Relaxed point defects in Ba5Nb2O11 (C2/c)

Each is one defect in a periodic cell, named by the atoms that it adds and removes. Nearby atoms may have rearranged, and its site needn't be the most stable one. Unless it was free, the lattice is the bulk crystal's, which may come from another functional.

Nb in place of one Ba atom (Ba29Nb13O66, charge -3), loosely relaxed in r2SCAN:
108
Lattice="0 -10.4596 0 9.1152 -5.2298 0.0353 -0.5284 0 18.3632" pbc="T T T"
O 5.51 -5.88 0.02
O 0.616 -4.684 0.01
O 6.883 -5.281 0.059
Ba 9.055 -14.081 0.335
Ba 6.051 -8.654 0.433
Ba 2.949 -3.514 0.401
O 1.533 -7.558 1.93
O 4.586 -12.804 1.964
O 7.432 -13.074 2.066
O 0.186 -10.494 2.223
O 6.208 -10.471 2.289
O 4.383 -7.929 2.32
O 7.572 -7.703 2.316
O 3.307 -5.266 2.271
O 1.428 -2.628 2.288
Ba 2.964 -10.519 2.566
Ba 9.015 -10.337 2.584
Ba 6.059 -5.312 2.59
Nb 6.036 -12.218 3.06
Nb 2.925 -6.949 3.083
Nb -0.037 -1.702 3.339
Ba -0.083 -8.683 4.28
O 5.87 -13.765 4.422
Ba 5.931 -8.804 4.547
O 2.671 -8.483 4.548
O 1.664 -6.037 4.457
O 7.431 -11.601 4.586
O 4.725 -11.351 4.567
O 7.72 -5.802 4.628
Ba 2.873 -3.453 4.589
O 4.342 -6.405 4.746
O -0.117 -3.415 4.653
O 1.413 -0.994 4.706
Nb 5.978 -12.26 5.984
Nb 2.866 -6.956 6.015
Nb 8.842 -6.987 5.982
Ba 8.917 -10.34 6.721
O 7.226 -7.81 6.734
Ba 5.859 -5.234 6.699
Ba 2.971 -10.629 6.816
O 1.07 -7.473 6.849
O 4.511 -2.701 6.79
O 2.84 -5.308 6.942
O 7.409 -13.23 6.97
O 6.065 -10.648 6.972
O 3.895 -8.025 7.193
O 1.167 -2.37 7.168
O 8.404 -5.386 7.402
Nb 0.028 -8.898 7.749
Ba 5.806 -8.804 8.823
Ba 2.891 -3.359 8.854
O 1.359 -9.396 8.966
O 3.797 -11.296 9.142
O 8.266 -9.786 9.25
O 5.838 -6.095 9.247
O 0.586 -4.985 9.234
O 5.126 -4.776 9.223
Ba 6.086 -12.393 9.51
Ba 2.528 -6.936 9.534
Ba 8.747 -6.877 9.556
O 4.258 -8.163 11.163
Ba 2.778 -10.533 11.315
O 1.356 -2.693 11.292
O 6.057 -10.42 11.391
O 7.141 -7.74 11.506
O 2.911 -5.195 11.51
O 4.239 -2.639 11.538
O 7.248 -13.306 11.613
O -0.062 -10.46 11.567
O 1.075 -7.637 11.608
Ba -0.316 -5.193 11.753
Ba 5.741 -5.24 11.772
Nb -0.272 -8.75 12.342
Nb 5.703 -8.767 12.267
Nb 2.742 -3.486 12.341
O 4.42 -9.65 13.647
Ba 5.707 -12.204 13.732
O 1.34 -4.34 13.743
O 5.471 -7.186 13.756
Ba 2.64 -6.961 13.779
O 2.578 -1.949 13.836
Ba -0.351 -1.725 13.763
O 7.472 -14.92 13.868
O 8.517 -12.394 13.933
O 1.026 -9.275 13.943
O 7.109 -9.324 13.863
O 4.052 -4.166 13.943
Nb 5.619 -8.715 15.222
Nb 8.607 -13.954 15.33
Nb 2.576 -3.488 15.294
Ba 2.579 -10.478 15.782
Ba 5.636 -5.261 15.849
Ba -0.433 -5.203 15.805
O 4.004 -8.038 16.035
O 5.634 -10.429 16.064
O 1.006 -2.742 16.106
O 7.012 -13.334 16.247
O -0.33 -10.395 16.243
O 2.554 -5.192 16.182
O 6.877 -7.81 16.341
O 0.716 -7.743 16.46
O 3.846 -2.648 16.465
Ba 5.59 -12.057 18.013
Ba 2.606 -7.019 17.977
Ba -0.463 -1.799 18.14
O 1.97 -10.884 18.357
O 7.789 -10.401 18.368
O 3.253 -10.084 18.352

Nb in place of one Ba atom (Ba29Nb13O66, charge +2, atomic moments summing to 0.8 μB), loosely relaxed in r2SCAN:
108
Lattice="0 -10.4596 0 9.1152 -5.2298 0.0353 -0.5284 0 18.3632" pbc="T T T"
O 2.386 -10.903 0.016
O 8.554 -11.036 0.062
O 3.713 -10.201 0.053
O 5.506 -5.772 0.062
O 0.738 -5.057 0.069
O 6.785 -4.988 0.097
Ba 8.981 -13.894 0.424
Ba 5.971 -8.715 0.434
Ba 2.856 -3.455 0.454
O 4.668 -12.974 2.045
O 1.618 -7.747 2.015
O 7.783 -7.794 2.07
O 0.107 -10.5 2.207
O 7.517 -13.062 2.335
O 6.169 -10.501 2.319
O 4.487 -7.833 2.427
O 3.143 -5.283 2.369
O 1.512 -2.56 2.503
Ba 2.979 -10.483 2.597
Ba 9.008 -10.423 2.632
Ba 5.947 -5.233 2.618
Nb -0.062 -1.666 3.129
Nb 6.01 -12.203 3.169
Nb 2.925 -7.007 3.154
Ba 8.979 -13.94 4.504
O 7.653 -6.184 4.539
O 5.951 -13.786 4.617
O 4.657 -11.451 4.586
O 2.773 -8.535 4.639
O 1.581 -6.2 4.573
Ba 2.963 -3.508 4.649
O 7.375 -11.523 4.709
Ba 5.959 -8.796 4.661
O -0.136 -3.288 4.738
O 4.298 -6.304 4.85
O 1.149 -0.873 4.775
Nb 6.009 -12.279 6.122
Nb 2.9 -6.96 6.07
Nb 8.907 -7.026 6.087
Ba 3.005 -10.582 6.672
Ba -0.177 -5.227 6.759
Ba 5.91 -5.23 6.766
O 4.473 -13.084 6.918
O 5.974 -10.574 6.951
O 1.096 -7.693 7.004
O 7.348 -7.693 6.961
O 2.767 -5.359 7.07
O 7.406 -13.15 7.172
O 3.928 -8.044 7.223
O 8.623 -5.202 7.186
O 1.168 -2.35 7.217
Nb 0.08 -8.857 8.143
O 1.54 -9.689 8.945
Ba 5.795 -8.834 8.909
Ba 2.889 -3.396 8.927
O 3.821 -11.043 9.198
O 5.294 -4.66 9.247
O 8.245 -9.808 9.266
O 5.656 -6.104 9.25
O 0.589 -4.867 9.251
Ba 8.719 -6.996 9.6
Ba 2.659 -6.925 9.578
Ba 6.111 -12.482 9.748
O 8.522 -13.406 9.788
O 4.312 -8.122 11.261
O 1.355 -2.629 11.334
O 4.177 -12.984 11.522
O -0.255 -10.482 11.473
O 6.025 -10.455 11.486
O 2.929 -5.124 11.453
Ba 2.735 -10.495 11.577
O 7.177 -7.816 11.566
O 1.261 -7.657 11.628
Ba -0.282 -5.171 11.747
Ba 5.692 -5.351 11.754
O 7.031 -13.537 12.104
Nb -0.23 -8.709 12.084
Nb 5.728 -8.794 12.356
Nb 2.751 -3.455 12.358
O 0.646 -9.558 13.735
O 4.306 -9.532 13.722
O 1.294 -4.249 13.719
Ba -0.303 -1.827 13.697
Ba 5.578 -12.093 13.844
Ba 2.713 -6.893 13.778
O 8.699 -12.469 13.887
O 5.609 -7.161 13.866
O 4.016 -4.205 13.932
O 2.631 -1.923 13.889
O 7.02 -9.441 13.953
Nb 5.58 -8.699 15.307
Nb -0.434 -8.647 15.256
Nb 2.538 -3.491 15.31
Ba 2.616 -10.443 15.824
O 8.285 -5.245 15.792
Ba 8.637 -10.385 15.888
Ba 5.539 -5.234 15.922
O 7.027 -13.237 16.007
O 4.022 -7.927 16.127
O 2.414 -5.231 16.108
O 0.986 -2.717 16.143
O 5.439 -10.419 16.165
O 0.857 -8.116 16.487
O 6.883 -8 16.514
O 3.83 -2.76 16.52
Ba 8.581 -6.78 17.939
Ba 5.583 -12.159 18.028
Ba 2.556 -6.907 18.033

Nb in place of one Ba atom (Ba29Nb13O66, charge -2, atomic moments summing to 0.9 μB), loosely relaxed in r2SCAN:
108
Lattice="0 -10.4596 0 9.1152 -5.2298 0.0353 -0.5284 0 18.3632" pbc="T T T"
O 5.511 -5.858 0.03
O 0.637 -4.671 0.009
O 6.914 -5.335 0.072
Ba 9.057 -14.076 0.305
Ba 6.07 -8.622 0.414
Ba 2.978 -3.515 0.366
O 1.543 -7.557 1.914
O 4.58 -12.805 1.983
O 7.443 -13.073 2.065
O 0.213 -10.504 2.223
O 6.203 -10.464 2.284
O 4.406 -7.902 2.315
O 7.612 -7.69 2.328
O 3.306 -5.242 2.277
O 1.409 -2.646 2.285
Ba 3.025 -10.475 2.551
Ba 9.018 -10.327 2.576
Ba 6.058 -5.317 2.594
Nb 6.046 -12.214 3.054
Nb 2.93 -6.937 3.068
Nb 0.019 -1.681 3.268
Ba -0.071 -8.645 4.276
O 5.871 -13.766 4.421
O 1.653 -6.034 4.442
O 2.671 -8.478 4.516
O 7.434 -11.599 4.584
O 4.734 -11.346 4.565
Ba 5.961 -8.784 4.561
O 7.787 -5.837 4.642
Ba 2.915 -3.478 4.559
O 8.936 -8.55 4.719
O 4.328 -6.393 4.741
O 1.4 -1.07 4.696
Nb 5.976 -12.259 5.983
Nb 2.852 -6.968 6.005
Nb 8.83 -6.952 6.079
Ba 8.918 -10.352 6.718
Ba 5.802 -5.232 6.718
O 4.492 -13.145 6.782
Ba 2.98 -10.621 6.812
O 7.247 -7.809 6.787
O 1.056 -7.539 6.788
O 7.4 -13.238 6.973
O 6.07 -10.648 6.97
O 2.809 -5.325 6.952
O 3.895 -8.04 7.16
O 1.126 -2.307 7.233
O 8.297 -5.418 7.5
Nb 0.004 -8.939 7.728
Ba 5.782 -8.802 8.849
Ba 2.879 -3.361 8.886
O 1.317 -9.406 8.955
O 3.805 -11.266 9.139
O 8.267 -9.787 9.246
O 5.616 -6.12 9.244
O 0.573 -5.037 9.219
O 5.187 -4.686 9.225
Ba 6.086 -12.39 9.533
Ba 2.542 -6.944 9.543
Ba 8.723 -6.897 9.626
O 4.225 -8.195 11.194
Ba 2.772 -10.544 11.342
O 1.341 -2.723 11.289
O 6.056 -10.422 11.398
O 7.103 -7.726 11.5
O 2.929 -5.196 11.493
O 4.222 -2.631 11.52
O 7.244 -13.311 11.618
O -0.068 -10.463 11.581
O 1.067 -7.638 11.598
Ba -0.318 -5.204 11.756
Ba 5.738 -5.235 11.78
Nb 5.691 -8.775 12.28
Nb -0.272 -8.747 12.343
Nb 2.742 -3.495 12.337
Ba 5.703 -12.206 13.735
O 4.424 -9.664 13.668
O 1.36 -4.366 13.741
O 5.46 -7.19 13.764
Ba 2.648 -6.973 13.769
O 2.57 -1.952 13.817
Ba -0.357 -1.728 13.77
O 7.472 -14.918 13.882
O 8.513 -12.396 13.935
O 1.03 -9.267 13.94
O 7.116 -9.314 13.857
O 4.067 -4.16 13.928
Nb 5.627 -8.715 15.222
Nb 8.609 -13.949 15.325
Nb 2.592 -3.492 15.275
Ba 2.59 -10.479 15.768
Ba -0.431 -5.207 15.797
Ba 5.633 -5.26 15.85
O 5.678 -10.426 16.068
O 4.016 -8.053 16.054
O 1.012 -2.755 16.081
O -0.293 -10.393 16.234
O 2.592 -5.179 16.192
O 7.027 -13.353 16.279
O 6.887 -7.791 16.328
O 3.852 -2.625 16.439
O 0.715 -7.733 16.46
Ba 5.586 -12.036 17.996
Ba 2.608 -7.021 17.961
Ba -0.436 -1.808 18.047
O 1.997 -10.927 18.365
O 7.803 -10.369 18.373
O 3.258 -10.102 18.351

Nb in place of one O atom (Ba30Nb13O65, charge +1, atomic moments summing to 1.6 μB), loosely relaxed in r2SCAN:
108
Lattice="0 -10.4596 0 9.1152 -5.2298 0.0353 -0.5284 0 18.3632" pbc="T T T"
O 5.305 -5.553 0.032
O 0.775 -5.004 0.011
O 3.505 -9.83 0.064
O 6.607 -4.799 0.064
Ba 2.963 -3.515 0.349
Ba 9.022 -13.978 0.387
Ba 5.845 -8.635 0.391
O 7.633 -7.626 1.901
O 4.544 -12.854 1.976
O 1.505 -7.631 2.108
O 6.171 -10.424 2.213
O 1.373 -2.478 2.182
O 7.392 -13.041 2.252
O 0.045 -10.381 2.287
O 3.039 -5.184 2.366
Ba 8.974 -10.412 2.48
O 4.385 -7.728 2.474
Ba 2.837 -10.394 2.566
Ba 5.911 -5.136 2.571
Nb 5.924 -12.109 3.071
Nb 8.951 -6.895 3.056
Nb 2.836 -6.87 3.213
O 4.57 -11.305 4.455
O 8.923 -8.42 4.462
O 7.588 -6.126 4.46
Ba 2.837 -3.374 4.516
Ba 8.892 -13.904 4.576
O 5.745 -13.728 4.557
O 7.259 -11.582 4.61
Ba 5.747 -8.629 4.592
O 1.472 -6.039 4.618
O 1.216 -0.969 4.632
O 2.646 -8.424 4.727
O 4.105 -6.137 4.886
Nb 5.816 -12.258 6.037
Nb -0.159 -1.622 5.994
Ba 8.552 -10.159 6.152
Nb 2.713 -6.881 6.172
Ba 2.887 -10.448 6.628
Ba 5.928 -5.235 6.641
O 8.822 -15.625 6.845
O 4.207 -12.925 6.807
O 5.839 -10.504 6.85
O 7.37 -7.731 6.792
O 1.027 -7.434 7.13
O 1.124 -2.468 7.111
O 7.059 -13.127 7.17
O 4.005 -7.897 7.164
O 2.62 -5.353 7.371
Nb 0.707 -5.823 8.492
Ba 5.947 -8.723 8.753
Ba 3.032 -3.375 8.896
Ba 8.855 -14.206 8.951
O 8.221 -10.263 9.133
O 3.606 -10.539 9.226
O 2.146 -10.149 9.189
O 6.548 -5.739 9.191
O 5.35 -4.811 9.196
Ba 5.931 -12.166 9.602
Ba -0.231 -1.886 9.575
Ba 2.969 -7.33 9.731
O 7.637 -13.122 11.247
O 1.565 -2.637 11.176
O -0.224 -10.493 11.419
O 4.691 -7.773 11.368
O 2.82 -5.244 11.382
O 5.868 -10.465 11.491
O 4.36 -2.77 11.476
O 1.397 -8.106 11.623
O 7.508 -8.114 11.562
Ba 2.788 -10.575 11.808
Ba -0.27 -5.356 11.839
Ba 5.82 -5.275 11.778
Nb -0.227 -8.818 12.344
Nb 2.805 -3.583 12.3
Nb 5.918 -8.795 12.402
O 1.316 -4.207 13.644
O 7.376 -14.673 13.709
O 4.362 -9.421 13.725
Ba 5.715 -12.248 13.828
O -0.242 -7.225 13.804
Ba 2.722 -7.019 13.83
O 2.784 -1.981 13.809
Ba -0.325 -1.761 13.793
O 0.933 -9.653 13.933
O 5.929 -7.227 13.897
O 4.025 -4.344 13.868
O 7.057 -9.632 13.965
Nb 2.605 -3.506 15.245
Nb 8.646 -14.002 15.3
Nb 5.63 -8.76 15.327
Ba -0.389 -5.279 15.808
Ba 2.619 -10.476 15.857
Ba 5.627 -5.265 15.857
O 7.142 -13.113 16.098
O 4.143 -7.855 16.135
O 2.426 -5.231 16.055
O 1.089 -2.676 16.086
O 5.38 -10.46 16.171
O 8.406 -5.221 16.18
O 0.894 -8.039 16.387
O 3.93 -2.786 16.42
O 6.967 -8.118 16.54
Ba 5.653 -12.197 18.018
Ba 2.477 -6.912 18.011
Ba -0.441 -1.731 17.979
O 8.124 -11.081 18.357
O 1.745 -10.68 18.366

Nb in place of one O atom (Ba30Nb13O65, charge +3), relaxed in r2SCAN:
108
Lattice="0 -10.4596 0 9.1152 -5.2298 0.0353 -0.5284 0 18.3632" pbc="T T T"
O 2.401 -11.024 0.233
O 3.79 -10.444 0.299
Ba 9.045 -14.083 0.524
Ba 5.943 -8.756 0.467
Ba 2.968 -3.408 0.452
O 1.609 -7.636 1.908
O 4.671 -12.948 2.044
O 7.645 -7.634 2.037
O 3.145 -5.24 2.239
O 7.543 -12.995 2.296
O 6.18 -10.487 2.294
O 4.449 -7.757 2.267
O 0.189 -10.499 2.365
O 1.386 -2.624 2.367
Ba 9 -10.428 2.578
Ba 5.939 -5.229 2.588
Ba 2.901 -10.479 2.733
Nb 2.91 -6.933 3.11
Nb 6.028 -12.194 3.151
Nb 8.993 -6.976 3.241
Ba 5.909 -8.689 4.497
O 1.587 -6.107 4.457
O 7.676 -6.036 4.513
Ba 2.932 -3.526 4.518
O 5.817 -13.726 4.564
O 4.606 -11.33 4.552
O 2.85 -8.482 4.551
O 8.777 -8.521 4.641
Ba 8.864 -13.968 4.662
O 7.253 -11.467 4.746
O 4.271 -6.258 4.708
O 1.212 -1.186 4.877
Nb 5.766 -12.133 6.081
Nb 2.893 -6.962 6.061
Nb 8.772 -6.955 6.186
Ba 2.835 -10.35 6.538
Ba -0.138 -5.282 6.498
O 6.988 -7.536 6.626
O 1.253 -7.737 6.723
Ba 5.846 -5.116 6.657
O 4.215 -12.966 6.86
O 2.741 -5.275 6.936
O 7.079 -13.133 7.067
O 8.771 -5.288 7.065
O 5.7 -10.579 7.2
O 4.058 -7.834 7.309
O 0.422 -2.831 7.516
Ba 6.251 -8.599 8.689
Ba -0.191 -8.376 8.67
Ba 2.626 -3.427 8.69
O 2.284 -11.344 8.865
O 1.785 -9.954 8.95
O 8.139 -10.872 9.105
O 0.512 -5.729 9.115
O 6.536 -5.26 9.304
O 5.136 -4.706 9.27
Ba 5.887 -12.441 9.47
Ba 2.844 -6.79 9.516
Ba -0.175 -1.212 9.716
Ba 3.519 -10.248 10.727
O 4.598 -7.822 11.129
O 1.225 -2.948 11.094
O 6.083 -10.264 11.3
O 4.08 -12.855 11.401
O 7.384 -13.294 11.451
O 2.989 -5.099 11.464
O 7.406 -7.689 11.597
O 1.115 -7.604 11.609
Ba -0.277 -5.205 11.559
Ba 5.696 -5.133 11.8
O 0.739 -10.517 11.994
Nb 2.651 -3.407 12.212
Nb 5.934 -8.61 12.264
Nb -0.253 -8.691 12.396
Nb 2.175 -10.395 13.325
O 4.051 -9.651 13.549
O 7.693 -14.983 13.733
Ba 2.776 -6.759 13.715
O 1.314 -4.167 13.668
Ba 5.546 -12.097 13.756
O 5.507 -7.237 13.796
O 2.559 -1.803 13.759
O 6.874 -9.502 13.888
O 4.012 -4.026 13.863
Ba 8.572 -7.098 14.083
O 1.252 -8.884 14.163
Nb 5.485 -8.72 15.307
Nb 2.555 -3.499 15.276
Nb 8.626 -13.931 15.388
O 7.016 -13.044 15.831
Ba 8.622 -10.439 15.91
Ba 5.607 -5.169 15.86
O 5.386 -10.424 16.115
O 3.919 -7.992 16.091
O 2.48 -5.185 16.08
O 1.023 -2.662 16.087
O 8.576 -15.599 16.284
Ba 2.579 -10.503 16.292
O 6.818 -7.876 16.34
O 3.853 -2.623 16.367
O 0.592 -7.681 16.546
Ba 5.665 -12.223 18.065
Ba 2.548 -6.824 18.07
Ba 8.581 -7.069 18.154
O 4.841 -5.468 18.32
O 0.033 -4.646 18.342
O 7.772 -10.476 18.35
O 6.146 -4.735 18.375

Nb in place of one O atom (Ba30Nb13O65, charge -1), loosely relaxed in r2SCAN:
108
Lattice="0 -10.4596 0 9.1152 -5.2298 0.0353 -0.5284 0 18.3632" pbc="T T T"
O 5.329 -5.547 0.023
O 3.474 -9.789 0.057
O 6.628 -4.793 0.051
Ba 9.046 -13.964 0.388
Ba 5.875 -8.671 0.371
Ba 2.951 -3.531 0.373
O 7.741 -7.791 1.864
O 4.579 -12.884 1.952
O 1.504 -7.672 2.108
O 6.201 -10.471 2.168
O -0.035 -10.445 2.243
O 1.428 -2.444 2.207
O 7.391 -13.08 2.265
O 2.963 -5.213 2.327
O 4.407 -7.735 2.351
Ba 9.003 -10.454 2.493
Ba 2.816 -10.428 2.564
Ba 5.901 -5.131 2.576
Nb 5.927 -12.112 3.084
Nb 8.942 -6.947 3.074
Nb 2.901 -6.919 3.207
O 4.575 -11.286 4.416
O 7.504 -6.27 4.401
Ba 8.935 -13.911 4.536
O -0.035 -3.182 4.488
O 5.656 -13.758 4.573
O 7.248 -11.683 4.626
O 2.723 -8.463 4.623
O 1.407 -6.127 4.616
Ba 2.808 -3.456 4.556
O 1.144 -0.855 4.636
Ba 5.63 -8.578 4.677
O 4.101 -6.132 4.727
Nb 5.745 -12.302 6.05
Nb 8.931 -6.827 6.046
Ba 8.455 -10.188 6.197
Nb 2.574 -6.838 6.17
Ba 5.817 -5.307 6.65
Ba 2.856 -10.371 6.653
O 8.61 -5.11 6.736
O 4.09 -12.88 6.761
O 5.778 -10.525 6.848
O 7.379 -7.749 6.811
O 4.076 -7.741 7.091
O 6.898 -13.203 7.24
O 1.151 -7.72 7.174
O 2.586 -5.194 7.207
O 1.126 -2.221 7.219
Nb 0.75 -5.839 8.425
Ba 5.853 -8.691 8.742
Ba 8.856 -14.222 8.906
Ba 3.04 -3.404 8.918
O 8.237 -10.188 9.072
O 3.635 -10.625 9.228
O 2.247 -10.039 9.23
O 6.471 -5.85 9.212
O 5.215 -5.018 9.222
Ba 5.954 -12.09 9.592
Ba -0.25 -1.953 9.575
Ba 2.956 -7.138 9.71
O 7.609 -13.192 11.218
O 1.559 -2.685 11.225
O -0.127 -10.493 11.406
O 4.624 -7.941 11.355
O 4.395 -2.712 11.505
O 6.023 -10.504 11.571
O 1.376 -8.004 11.64
O 7.496 -8.027 11.613
O 2.973 -5.245 11.575
Ba -0.143 -5.35 11.712
Ba 2.799 -10.514 11.79
Ba 5.831 -5.303 11.779
Nb -0.215 -8.814 12.315
Nb 5.941 -8.804 12.411
Nb 2.866 -3.527 12.355
O 7.424 -14.731 13.696
O 1.382 -4.251 13.701
Ba 5.78 -12.231 13.802
O 4.415 -9.511 13.754
O -0.312 -7.216 13.792
Ba 2.74 -7.004 13.834
O 2.731 -1.946 13.835
Ba -0.286 -1.767 13.788
O 0.986 -9.596 13.926
O 5.827 -7.199 13.869
O 7.101 -9.528 14.036
O 4.117 -4.201 13.961
Nb 8.667 -13.99 15.284
Nb 5.639 -8.739 15.333
Nb 2.619 -3.488 15.288
Ba -0.349 -5.279 15.789
Ba 2.649 -10.46 15.853
Ba 5.664 -5.276 15.857
O 7.12 -13.16 16.074
O 4.092 -7.884 16.1
O 2.521 -5.205 16.112
O 1.042 -2.723 16.097
O 8.482 -5.217 16.162
O 5.456 -10.401 16.263
O 0.88 -7.956 16.36
O 6.911 -7.952 16.532
O 3.852 -2.645 16.489
Ba 5.681 -12.229 18.043
Ba 2.501 -6.932 18.04
Ba -0.424 -1.711 17.996
O 8.115 -11.088 18.341
O 1.694 -10.601 18.341
O 0.258 -5.05 18.363

Nb in place of one O atom (Ba30Nb13O65, charge -3), loosely relaxed in r2SCAN:
108
Lattice="0 -10.4596 0 9.1152 -5.2298 0.0353 -0.5284 0 18.3632" pbc="T T T"
O 3.462 -9.759 0.047
O 6.695 -4.748 0.028
Ba 9.09 -13.944 0.41
Ba 5.893 -8.663 0.401
Ba 2.925 -3.534 0.377
O 4.653 -13.091 1.933
O 7.782 -7.916 1.941
O 5.937 -10.512 2.13
O 7.49 -12.925 2.214
O 1.537 -7.857 2.229
O 8.944 -5.269 2.213
O 2.949 -5.25 2.236
O 1.481 -2.375 2.212
O 4.522 -7.611 2.299
Ba 9.019 -10.493 2.51
Ba 5.856 -5.218 2.546
Ba 2.879 -10.38 2.57
Nb 5.92 -12.186 3.058
Nb 8.978 -6.961 3.102
Nb 2.894 -6.941 3.341
O 4.439 -11.592 4.418
O 7.505 -6.317 4.445
Ba 8.802 -14.034 4.508
O 5.988 -13.797 4.513
Ba 5.824 -8.643 4.537
O 1.381 -6.005 4.533
Ba 2.843 -3.503 4.457
O 0.002 -3.225 4.502
O 7.11 -11.406 4.555
O 3.196 -8.629 4.612
O 1.095 -0.787 4.608
O 4.153 -5.944 4.758
Nb 5.779 -12.305 6.001
Nb 2.669 -7.036 5.951
Nb 8.937 -6.906 6.056
Ba 8.631 -10.373 6.174
O 1.248 -8.175 6.537
Ba 2.873 -10.449 6.57
Ba 5.841 -5.291 6.658
O 5.651 -10.578 6.846
O 7.487 -7.927 6.84
O 4.287 -2.756 6.759
O 8.546 -5.274 6.914
O 7.128 -13.065 7.107
O 4.2 -7.557 7.122
O 1.266 -2.221 7.126
O 2.098 -5.506 7.413
Ba -0.067 -8.729 8.718
Ba 5.84 -8.71 8.715
Nb 0.549 -5.362 8.702
Ba 3.004 -3.345 8.912
O 3.581 -10.767 9.199
O 2.271 -10.02 9.185
O 6.333 -5.903 9.248
O 5.133 -4.991 9.232
O 7.867 -10.335 9.321
Ba -0.222 -1.814 9.52
Ba 5.946 -12.103 9.579
Ba 2.976 -7.003 9.642
O 7.62 -13.207 11.172
O 1.614 -2.554 11.255
O -0.109 -10.485 11.448
O 4.581 -7.913 11.393
O 4.443 -2.753 11.532
O 5.876 -10.503 11.642
O 1.379 -7.987 11.601
O 7.482 -8.019 11.589
O 2.939 -5.208 11.654
Ba 2.82 -10.44 11.774
Ba -0.149 -5.301 11.844
Ba 5.819 -5.253 11.787
Nb -0.213 -8.783 12.294
Nb 5.932 -8.768 12.413
Nb 2.865 -3.454 12.38
O 7.426 -14.678 13.692
O 1.345 -4.142 13.743
O 4.364 -9.413 13.814
O -0.271 -7.183 13.788
Ba 2.751 -6.991 13.843
O 2.807 -1.894 13.844
Ba -0.286 -1.708 13.8
Ba 5.734 -12.199 13.856
O 1.002 -9.56 13.939
O 5.859 -7.172 13.878
O 7.068 -9.54 14.034
O 4.094 -4.207 14.01
Nb -0.417 -8.718 15.25
Nb 2.615 -3.478 15.314
Nb 5.619 -8.715 15.358
Ba -0.372 -5.244 15.814
Ba 2.636 -10.456 15.877
Ba 5.691 -5.253 15.855
O 7.148 -13.1 16.062
O 1.071 -2.617 16.111
O 4.136 -7.797 16.165
O 2.46 -5.163 16.179
O 8.489 -5.177 16.16
O 5.434 -10.38 16.281
O 0.899 -7.919 16.38
O 6.966 -7.958 16.508
O 3.875 -2.625 16.484
Ba -0.442 -1.678 18.026
Ba 5.688 -12.241 18.056
Ba 2.519 -6.909 18.219
O 8.07 -11.039 18.334
O 4.837 -5.457 18.33
O 1.674 -10.564 18.353
O 0.198 -4.978 18.36

Nb in place of one O atom (Ba30Nb13O65, charge -2, atomic moments summing to 0.8 μB), loosely relaxed in r2SCAN:
108
Lattice="0 -10.4596 0 9.1152 -5.2298 0.0353 -0.5284 0 18.3632" pbc="T T T"
O 3.453 -9.759 0.042
O 6.704 -4.764 0.024
Ba 9.097 -13.954 0.414
Ba 5.888 -8.658 0.401
Ba 2.928 -3.535 0.374
O 4.656 -13.102 1.941
O 7.773 -7.926 1.963
O 5.93 -10.518 2.12
O 7.489 -12.929 2.208
O 1.536 -7.862 2.24
O 2.941 -5.252 2.237
O 8.945 -5.279 2.23
O 1.474 -2.384 2.216
O 4.518 -7.616 2.306
Ba 9.03 -10.497 2.507
Ba 5.862 -5.222 2.547
Ba 2.876 -10.38 2.568
Nb 5.924 -12.185 3.046
Nb 8.974 -6.971 3.109
Nb 2.896 -6.939 3.341
O 4.457 -11.592 4.421
Ba 2.844 -3.501 4.443
Ba 8.817 -14.034 4.511
O 6.011 -13.779 4.521
O 7.125 -11.39 4.541
Ba 5.832 -8.652 4.52
O 7.511 -6.331 4.464
O 1.37 -6.02 4.549
O 0.01 -3.237 4.525
O 3.188 -8.623 4.626
O 1.096 -0.812 4.628
O 4.143 -5.929 4.762
Nb 5.786 -12.308 6.001
Nb 2.671 -7.037 5.956
Nb -0.172 -1.691 6.04
Ba 8.619 -10.41 6.192
Ba 2.876 -10.445 6.571
O 1.249 -8.166 6.574
Ba 5.845 -5.298 6.654
O 5.662 -10.576 6.834
O 4.306 -2.761 6.763
O 7.505 -7.957 6.856
O 8.542 -5.289 6.93
O 7.158 -13.027 7.108
O 4.207 -7.533 7.131
O 1.268 -2.222 7.161
O 2.072 -5.519 7.463
Ba -0.065 -8.769 8.725
Ba 5.821 -8.716 8.701
Nb 0.554 -5.346 8.745
Ba 3.038 -3.303 8.912
O 3.611 -10.753 9.199
O 2.322 -9.976 9.187
O 5.135 -4.976 9.234
O 7.873 -10.274 9.322
O 6.321 -5.903 9.256
Ba -0.264 -1.829 9.544
Ba 5.959 -12.091 9.59
Ba 3.017 -7.014 9.633
O 7.633 -13.164 11.18
O 1.608 -2.524 11.239
O -0.123 -10.464 11.418
O 4.579 -7.897 11.385
O 4.43 -2.751 11.525
O 5.885 -10.491 11.637
O 1.383 -7.98 11.579
O 7.478 -8.018 11.611
O 2.881 -5.186 11.579
Ba 2.817 -10.44 11.776
Ba 5.809 -5.241 11.797
Ba -0.238 -5.283 11.902
Nb -0.205 -8.773 12.284
Nb 5.914 -8.758 12.417
Nb 2.842 -3.451 12.356
O 7.43 -14.667 13.678
O 1.332 -4.137 13.721
O 4.367 -9.411 13.805
O -0.256 -7.179 13.785
Ba 2.737 -6.983 13.839
O 2.808 -1.905 13.832
Ba -0.299 -1.701 13.811
Ba 5.713 -12.199 13.865
O 0.999 -9.557 13.916
O 5.861 -7.176 13.878
O 7.071 -9.553 14.021
O 4.065 -4.243 13.97
Nb -0.419 -8.72 15.245
Nb 2.612 -3.485 15.3
Nb 5.62 -8.719 15.36
Ba -0.376 -5.247 15.821
Ba 2.628 -10.454 15.872
Ba 5.68 -5.25 15.852
O 7.151 -13.1 16.052
O 8.491 -5.183 16.144
O 1.081 -2.619 16.106
O 4.141 -7.802 16.162
O 2.457 -5.171 16.16
O 5.428 -10.387 16.271
O 0.905 -7.933 16.37
O 3.898 -2.651 16.449
O 6.975 -7.972 16.499
Ba 5.693 -12.249 18.041
Ba -0.448 -1.68 18.023
Ba 2.514 -6.908 18.211
O 8.083 -11.054 18.334
O 4.841 -5.464 18.33
O 1.677 -10.582 18.352
O 0.204 -4.984 18.357
